Relaxed structures: amorphous Ti48Bi29Ga17Ta6 oxide

A learned potential made each cell by melting and quenching, and DFT then relaxed it at 0 K.

A cell of the glass, with its volume free (Bi10Ga6O63Ta2Ti17), relaxed in r2SCAN+rVV10:
98
Lattice="10.8994 0 0 0 10.8994 0 0 0 10.8994" pbc="T T T"
Ti 3.487 1.71 0.04
O 8.913 3.191 0.137
O 1.646 1.148 0.34
O 5.311 1.931 0.388
Bi 5.276 5.015 0.433
O 0.13 8.829 0.404
Ga 4.293 9.405 0.36
O 6.152 9.413 0.623
O 8.003 0.913 0.789
O 1.226 3.694 0.841
O 2.591 9.792 1.111
O 8.452 8.771 1.193
O 3.171 5.823 1.378
O 0.236 6.236 1.439
Ti 10.096 7.852 1.551
O 6.885 3.089 1.71
O 3.415 2.527 1.849
Ta 6.668 7.827 1.789
O 10.505 1.761 2.023
Ti 1.501 5.121 2.003
O 8.309 6.615 2.023
Ti 1.37 2.123 2.132
Ti 8.737 2.429 2.054
O 4.515 8.414 2.057
Ti 5.189 2.118 2.382
O 4.763 0.298 2.451
O 5.567 6.213 2.455
Ti 3.757 6.906 2.95
Ta 3.205 10.095 2.993
O 1.95 0.596 3.231
O 9.058 3.976 3.216
O 10.529 8.419 3.207
O 1.2 3.604 3.306
O 8.132 1.378 3.446
O 2.392 8.33 3.359
O 6.824 8.582 3.476
Ga 8.618 5.809 3.6
O 2.127 5.993 3.637
O 5.601 2.685 4.014
O 10.393 5.977 4.228
Ti 0.924 7.405 4.308
Bi 6.609 10.49 4.324
Ga 10.722 4.104 4.441
Bi 10.5 10.639 4.371
O 4.201 9.836 4.601
O 4.438 7.045 4.722
Bi 7.687 2.837 4.991
O 7.518 6.098 5.031
O 10.057 2.42 5.101
O 8.654 9.984 5.121
O 0.863 9.1 5.313
Bi 5.595 5.484 5.679
Ga 4.598 8.516 5.909
O 1.202 6.912 6.107
O 0.461 4.217 6.226
O 6.247 9.451 6.222
O 0.144 0.453 6.45
O 6.847 1.569 6.595
Ti 0.136 2.311 6.728
Bi 8.357 8.266 6.665
O 5.379 7.048 7.13
O 3.182 8.818 7.073
Ti 1.25 8.61 7.183
O 4.792 3.457 7.322
O 7.491 4.191 7.314
O 9.6 6.256 7.293
Ti 0.433 5.67 7.433
O 10.344 9.09 7.543
O 4.466 0.413 7.56
O 1.816 2.322 7.568
Ga 6.339 10.856 7.631
O 8.193 10.322 7.853
O 9.812 2.03 8.011
Ti 6.4 2.889 7.969
O 2.326 5.079 8.042
Ti 9.94 10.875 7.993
Ti 3.095 3.47 8.06
O 1.047 7.283 8.481
Ti 3.695 10.038 8.5
O 7.506 7.429 8.673
O 5.624 9.343 8.744
O 1.786 9.973 8.832
Bi 8.5 5.38 8.942
O 10.708 4.678 9.012
Ti 5.646 7.46 9.003
O 6.792 1.324 9.148
O 4.525 5.839 9.41
O 6.591 3.821 9.705
O 10.328 0.078 9.776
O 3.329 3.108 9.828
O 3.812 8.241 9.845
Bi 2.471 6.464 9.896
Bi 10.815 2.752 10.108
O 3.94 0.08 10.191
Bi 7.989 10.063 10.474
Ga 1.121 10.251 10.614
Ti 7.076 2.295 10.757
O 6.313 6.849 10.871

A cell of the glass, with its volume free (Bi10Ga6O63Ta2Ti17), relaxed in r2SCAN+rVV10:
98
Lattice="10.9176 0 0 0 10.9176 0 0 0 10.9176" pbc="T T T"
O 5.819 5.538 0.019
O 8.669 5.196 0.119
O 5.791 8.518 0.189
O 7.77 2.377 0.295
O 8.609 8.002 0.285
O 4.073 1.962 0.46
O 1.054 2.28 0.456
Ga 9.998 6.83 0.606
O 7.786 10.253 0.838
O 0.422 8.294 0.929
Ta 2.281 0.963 1.022
O 3.172 4.438 0.986
O 3.502 7.061 1.071
Ti 4.114 8.74 1.061
Ti 7.219 5.016 1.163
Bi 10.184 3.408 1.326
O 2.66 9.984 1.299
Ga 7.866 1.01 1.52
Ga 7.222 8.478 1.462
Ti 4.077 3.315 2.045
O 5.847 3.711 1.989
O 10.519 5.787 2.03
O 7.115 6.601 2.082
O 0.88 0.349 2.254
O 9.444 1.497 2.332
Ti 1.032 9.328 2.262
O 8.224 4.025 2.629
O 2.972 1.89 2.689
Bi 1.746 6.004 2.653
O 4.708 9.245 2.703
O 6.77 1.235 3.016
O 0.568 3.62 3.092
O 7.236 8.808 3.285
O 1.983 8.242 3.401
O 10.427 9.504 3.408
O 3.353 4.445 3.549
Ga 10.127 0.427 3.658
Ti 6.825 3.138 3.685
O 4.734 6.736 3.844
Ti 6.878 6.894 3.996
Ga 6.888 10.503 3.973
O 6.419 5.082 4.31
Bi 1.836 2.559 4.449
O 5.12 2.908 4.413
Bi 9.724 4.681 4.504
O 8.642 6.611 4.542
O 0.858 5.987 4.647
Bi 4.005 8.658 4.621
O 8.536 10.895 4.747
Ti 4.575 5.101 4.775
O 0.118 1.365 4.965
O 5.462 10.461 5.109
O 2.547 0.386 5.217
Bi 10.284 8.148 5.209
O 7.898 3.313 5.258
O 6.282 7.716 5.564
Bi 4.67 1.305 6.024
O 3.379 5.954 5.988
O 10.692 10.046 6.364
Ti 1.203 0.278 6.455
Ti 1.347 5.863 6.508
O 10.699 4.828 6.631
O 8.551 8.52 6.599
O 6.685 1.644 6.673
O 5.182 4.242 6.784
Bi 8.685 10.676 6.887
Ta 7.023 3.498 7.059
O 7.65 5.477 7.12
Ti 7.132 7.248 7.112
O 0.739 7.421 7.201
O 1.054 1.638 7.623
O 2.162 10.016 7.613
O 5.428 6.83 7.811
O 2.173 5.021 7.882
Ti 3.957 5.428 7.86
O 4.839 9.551 7.969
O 8.636 3.07 8.057
O 4.144 1.269 8.475
Bi 9.761 5.046 8.642
O 7.132 8.314 8.807
Ti 3.395 10.541 8.805
O 6.399 2.924 8.985
Ti 5.154 8.233 9.122
O 9.775 9.393 9.126
O 7.487 0.157 9.257
O 3.664 6.77 9.321
Bi 0.824 8.398 9.258
Ti 0.589 1.954 9.431
O 4.076 4.258 9.371
Ti 8.009 1.869 9.496
O 0.21 3.703 9.498
O 9.859 1.326 9.652
Ga 4.696 2.55 9.669
O 10.887 6.569 9.894
Ti 8.207 9.404 9.948
O 2.037 0.495 10.019
O 3.675 9.22 10.09
Ti 4.065 5.652 10.783

A cell of the glass, with its volume free (Bi10Ga6O63Ta2Ti17), relaxed in r2SCAN+rVV10:
98
Lattice="10.8865 0 0 0 10.8865 0 0 0 10.8865" pbc="T T T"
Ti 10.331 5.287 0.09
O 7.09 5.973 0.19
Ti 6.226 7.573 0.188
Ga 5.57 2.764 0.442
O 8.77 3.926 0.382
O 5.385 0.844 0.551
O 0.596 3.965 0.61
O 8.069 0.157 0.707
O 2.422 10.85 0.933
O 2.908 5.347 0.954
O 9.52 6.427 1.323
O 7.628 8.431 1.295
O 10.485 9.162 1.317
O 5.128 7.638 1.564
Ga 3.841 0.782 1.712
O 4.007 2.658 1.737
Ti 7.689 5.016 1.678
O 1.5 7.541 1.695
O 6.336 3.765 1.823
Bi 9.919 2.436 1.915
Ti 9.209 8.102 2.229
Bi 6.812 10.259 2.438
Ti 2.516 6.108 2.49
O 9.138 4.251 2.818
O 4.312 5.299 3.104
O 6.994 6.011 3.116
Bi 1.854 9.185 3.135
O 8.741 9.839 3.113
O 4.065 10.606 3.212
O 3.417 7.635 3.348
O 0.597 2.168 3.435
Ta 5.363 7.032 3.4
Ta 4.833 3.443 3.482
O 1.524 4.917 3.502
O 8.917 1.65 3.871
O 6.166 2.18 3.879
O 9.381 7.557 3.95
O 6.252 8.605 3.949
O 3.26 2.701 4.142
Ti 1.599 3.413 4.537
O 1.125 7.695 4.6
O 10.792 10.403 4.641
Bi 9.377 5.248 4.746
Ti 10.54 1.256 4.909
O 6.784 0.028 5.076
Ti 7.493 1.745 5.147
Bi 8.947 9.334 5.227
Bi 4.803 10.047 5.247
O 5.127 4.229 5.324
O 4.852 6.831 5.302
O 7.95 3.725 5.417
O 10.767 3.679 5.516
O 1.214 1.6 5.94
Ga 3.677 5.536 6.125
O 2.383 4.209 6.164
O 3.798 0.84 6.32
O 9.142 0.952 6.264
Ti 1.208 7.812 6.341
O 7.533 6.136 6.417
O 2.169 9.51 6.401
Ti 6.634 4.238 6.565
O 6.445 2.318 6.721
Ga 5.976 7.015 6.781
O 10.384 8.606 6.908
Ti 1.989 0.279 7.025
O 10.838 6.16 6.997
O 2.61 6.837 6.951
O 5.805 8.72 7.287
O 4.997 5.471 7.521
Bi 0.681 4.224 7.584
Bi 4.597 1.984 7.904
Ga 9.671 0.853 8.04
Bi 9.273 7.188 8.156
O 0.538 0.349 8.258
O 7.085 4.343 8.363
O 5.651 0.29 8.575
O 9.501 2.601 8.56
O 2.979 0.371 8.685
Bi 4.434 9.191 8.89
O 8.484 10.791 9.129
O 2.517 4.744 9.15
O 9.567 5.145 9.24
Ga 4.317 5.405 9.269
Ti 8.313 3.606 9.419
O 4.906 7.066 9.747
O 9.919 8.557 9.87
Ti 6.821 0.355 10.036
O 1.766 9.191 9.983
Ti 1.681 0.354 10.147
O 6.989 2.261 10.061
O 4.538 3.818 10.22
O 0.645 6.443 10.197
O 6.167 9.342 10.246
O 2.153 2.143 10.321
O 10.743 0.547 10.756
Ti 2.485 3.863 10.767
Ti 9.491 10.193 10.758
Ti 0.695 8.116 10.87

A cell of the glass, with its volume free (Bi10Ga6O63Ta2Ti17), relaxed in r2SCAN+rVV10:
98
Lattice="10.763 0 0 0 10.763 0 0 0 10.763" pbc="T T T"
O 1.013 10.447 0.11
O 4.229 8.449 0.249
O 3.369 3.857 0.313
Ti 10.745 1.389 0.42
O 0.526 4.823 0.512
Ti 8.933 6.717 0.49
Ta 3.444 1.769 0.601
O 9.647 2.92 0.578
Bi 7.01 3.298 0.738
O 7.315 7.37 0.816
O 9.78 8.322 0.882
O 2.575 6.484 1.081
O 1.528 2.175 1.191
Bi 7.7 9.76 1.202
Ti 2.217 4.847 1.421
O 5.04 2.317 1.532
Bi 2.451 8.766 1.513
Bi 5.525 6.412 1.704
O 3.017 0.319 1.837
O 5.691 10.175 1.928
Ti 10.176 4.155 1.989
O 9.306 5.769 2.035
O 10.394 0.686 2.187
O 7.623 1.17 2.193
O 6.694 4.843 2.532
Ga 5.839 1.13 2.802
O 3.512 4.593 2.941
O 8.948 3.233 3.042
O 1.011 4.25 3.028
O 3.695 8.113 3.045
Ti 1.449 0.82 3.135
Ti 9.082 1.346 3.426
O 6.46 7.865 3.375
Ga 5.122 9.192 3.44
O 1.476 9.977 3.713
O 2.822 1.976 4.005
O 8.746 10.202 4.041
O 5.705 2.563 4.096
Bi 9.415 7.754 4.058
Ti 2.538 3.873 4.177
O 5.268 0.109 4.336
O 0.14 1.786 4.331
Bi 7.331 4.358 4.56
O 0.328 6.647 4.743
O 8.047 6.51 5.102
O 8.437 1.623 5.203
Ti 4.489 1.87 5.231
Ga 6.388 7.422 5.242
Bi 2.443 7.722 5.252
O 9.62 4.215 5.38
O 2.329 5.363 5.439
O 5.532 5.715 5.378
O 4.82 8.592 5.381
O 3.775 3.437 5.794
Ti 10.187 2.438 5.941
Ti 8.794 10.396 5.856
Ti 0.254 5.208 5.97
O 9.735 8.759 6.047
O 7.142 9.091 6.202
O 3.558 0.248 6.266
Ti 5.177 10.208 6.302
Ti 4.163 5.213 6.498
O 10.307 0.607 6.599
O 5.804 1.401 6.633
O 0.815 3.432 6.631
O 3.693 6.896 6.925
O 1.513 8.117 7.181
O 10.379 6.047 7.437
O 7.058 4.148 7.493
O 9.065 2.443 7.733
Ga 10.479 7.986 7.673
O 8.037 10.747 7.748
Ti 7.123 2.364 7.751
Bi 2.023 0.479 7.993
O 5.337 9.531 7.995
O 4.562 4.643 8.183
O 6.627 7.049 8.168
Ta 7.265 8.811 8.241
O 0.047 9.982 8.443
Ti 9.628 0.757 8.505
O 1.872 5.073 8.78
Ga 6.865 5.359 8.903
Bi 2.636 7.27 8.894
O 8.975 8.305 8.888
O 3.005 9.685 9.034
Ga 3.235 3.913 9.193
Bi 10.57 4.31 9.157
O 0.26 1.802 9.314
O 2.954 2.075 9.374
O 6.826 2.248 9.454
O 0.615 7.69 9.607
O 8.65 5.505 9.842
Ti 4.725 9.726 9.846
O 6.72 9.502 9.982
Ti 10.599 9.284 10.216
O 9.288 0.136 10.339
O 4.621 0.603 10.43
O 6.041 5.008 10.535

A cell of the glass, with its volume free (Bi11Ga6O67Ta3Ti17), relaxed in r2SCAN+rVV10:
104
Lattice="11.2827 0 0 0 11.2827 0 0 0 11.2827" pbc="T T T"
Ti 10.12 6.926 0.043
Ga 6.44 6.27 0.129
Ti 9.929 10.358 0.207
O 10.207 2.935 0.28
O 7.304 4.638 0.321
O 5.07 9.535 0.425
O 2.477 10.422 0.526
O 9.659 8.558 0.646
Ti 1.403 8.707 0.607
O 2.948 7.722 0.735
O 3.992 1.225 0.8
O 8.052 10.477 0.804
Ti 8.678 3.852 1.105
O 9.936 5.428 1.121
O 1.948 2.974 1.253
O 10.221 0.478 1.415
Ti 4.124 10.773 1.424
Ga 0.268 1.882 1.471
O 7.69 2.222 1.605
Ga 8.376 0.596 1.944
O 6.221 6.84 1.881
Bi 5.466 2.392 2.177
O 3.692 4.854 2.226
O 0.7 9.168 2.153
O 5.693 0.175 2.546
Ta 1.994 4.124 2.845
O 0.093 3.359 2.888
O 8.767 4.258 2.891
Ti 5.202 5.754 2.921
O 3.333 10.319 3.019
O 0.943 0.917 3.111
Ti 10.421 5.315 3.072
O 1.062 5.729 3.055
Bi 7.896 8.803 3.075
Ga 1.485 10.428 3.237
O 9.921 7.071 3.282
O 6.175 4.3 3.375
O 8.455 10.921 3.49
O 4.766 2.059 4.251
O 4.72 6.538 4.407
O 6.193 9.02 4.372
O 2.479 3.417 4.481
Bi 5.028 10.948 4.62
O 9.182 1.996 4.738
O 7.614 6.491 4.834
Bi 0.326 1.964 4.927
Bi 7.8 4.258 4.87
O 9.963 5.11 4.881
O 1.323 9.64 4.867
O 8.951 8.898 5.032
Ti 8.809 0.352 5.207
Ta 9.592 7.139 5.244
Bi 2.365 7.453 5.254
O 6.879 0.448 5.53
Ga 5.936 7.496 5.5
O 10.705 0.058 5.651
Ti 4.095 3.035 5.677
O 0.12 7.262 5.814
O 1.989 0.687 5.988
O 5.226 4.304 6.204
O 4.296 8.206 6.284
O 2.337 5.631 6.402
Ti 0.883 10.322 6.496
O 4.778 1.705 6.875
O 1.933 8.699 7.123
O 8.596 0.408 7.213
O 2.727 2.949 7.209
O 9.267 6.799 7.172
O 6.572 7.176 7.202
O 3.931 10.712 7.337
Ti 6.685 1.114 7.354
O 10.753 9.479 7.539
Ti 2.979 1.034 7.573
O 7.179 2.814 7.671
Ti 1.96 4.634 7.841
Ti 3.734 9.028 7.819
O 0.175 4.816 7.946
Bi 0.097 7.064 8.071
O 1.272 0.058 8.245
Ti 9.34 10.359 8.197
Bi 5.643 4.065 8.382
Ta 7.84 6.998 8.533
O 8.143 9.056 8.469
O 6.269 0.35 8.859
O 7.284 5.244 8.915
O 2.62 5.952 8.971
O 5.095 8.728 9.083
O 3.159 1.004 9.514
Bi 11.05 2.511 9.632
O 9.643 6.694 9.609
O 2.684 9.194 9.62
O 1.646 3.464 9.756
O 9.494 11.12 9.862
Ti 1.8 10.808 9.99
Bi 6.724 9.903 10.174
O 7.286 7.544 10.399
O 4.061 3.615 10.714
O 4.738 6.394 10.669
Ga 4.144 8.248 10.658
O 0.315 9.827 10.652
O 0.941 1.209 10.943
Ti 2.905 2.297 10.881
Bi 2.76 5.501 11.038
O 0.602 7.121 11.102

A cell of the glass, with its volume free (Bi10Ga6O63Ta2Ti17), relaxed in r2SCAN+rVV10:
98
Lattice="10.9395 0 0 0 10.9395 0 0 0 10.9395" pbc="T T T"
Ti 2.307 5.093 0.02
O 6.453 0.573 0.114
O 8.548 4.551 0.119
Ti 3.812 8.373 0.322
Ti 5.733 2.251 0.656
Ti 0.686 7.614 0.686
Bi 2.574 1.38 0.92
O 5.653 4.184 1.096
O 0.619 5.583 1.093
O 8.133 9.128 1.175
O 5.066 9.344 1.316
O 6.856 6.281 1.401
O 4.34 6.819 1.358
Ga 6.671 10.232 1.362
O 2.297 8.69 1.514
Ti 7.721 4.554 1.714
O 2.828 4.597 1.945
O 4.518 1.849 2.044
O 7.364 2.626 1.975
O 0.071 8.143 2.404
O 1.273 2.212 2.522
O 9.23 5.014 2.644
Bi 5.673 7.589 2.89
Bi 4.504 3.94 3.044
Bi 0.938 4.735 3.097
Bi 9.22 9.339 3.104
O 7.018 10.783 3.113
Ga 7.815 1.522 3.365
Ta 1.905 8.689 3.397
O 1.394 10.545 3.369
O 9.618 1.065 3.471
O 8.081 7.572 3.547
Ti 0.468 1.206 3.803
O 1.863 6.693 3.799
O 3.765 8.977 3.866
O 7.113 4.76 3.951
Ti 8.621 5.999 4.14
O 4.663 6.083 4.125
O 10.337 6.146 4.782
Bi 4.844 10.61 4.853
O 7.228 2.169 5.016
O 0.403 2.63 4.997
O 2.765 4.272 5.083
O 1.009 8.641 5.196
O 8.972 9.34 5.519
Ti 7.1 3.891 5.633
Ga 1.139 6.779 5.616
O 0.254 0.058 5.725
Ti 4.1 5.534 5.717
O 6.208 9.319 5.75
O 2.702 1.537 5.866
O 5.246 4.076 5.873
O 9.119 3.86 6.005
O 8.03 6.064 6.068
Ti 1.81 3.116 6.27
Bi 9.618 1.761 6.409
Ga 1.991 10.876 6.429
O 2.754 6.721 6.539
Ti 10.518 9.272 6.506
O 3.614 9.965 6.479
O 0.704 4.893 6.582
Ta 9.904 5.552 6.804
O 10.628 7.368 7.017
Ti 7.606 9.414 6.963
O 5.15 6.473 7.09
O 0.398 2.334 7.538
O 7.065 4.223 7.612
Ga 6.876 6.176 7.743
Bi 3.853 8.102 7.829
O 1.268 9.769 7.792
O 9.455 9.754 7.892
O 2.571 3.332 8.031
O 7.41 7.952 7.966
O 6.972 10.771 8.091
O 8.487 2.175 8.308
O 9.3 5.336 8.587
Bi 4.595 3.423 8.723
Ti 8.143 3.796 9.182
Ti 0.9 2.934 9.279
Ti 7.592 0.908 9.44
O 1.071 4.935 9.554
O 6.716 5.621 9.573
Ti 1.374 10.191 9.563
O 1.275 1.025 9.791
O 10.16 3.269 9.841
O 6.816 2.768 10.003
O 4.939 7.591 9.969
Bi 8.944 8.827 10
O 3.045 9.665 10.007
O 4.018 4.988 10.102
O 8.929 0.124 10.191
O 4.307 2.079 10.385
Ga 10.282 5.176 10.44
O 0.185 9.26 10.615
O 2.236 7.035 10.673
O 10.123 7.023 10.668
O 1.955 3.177 10.919
Ti 5.552 6.001 10.912
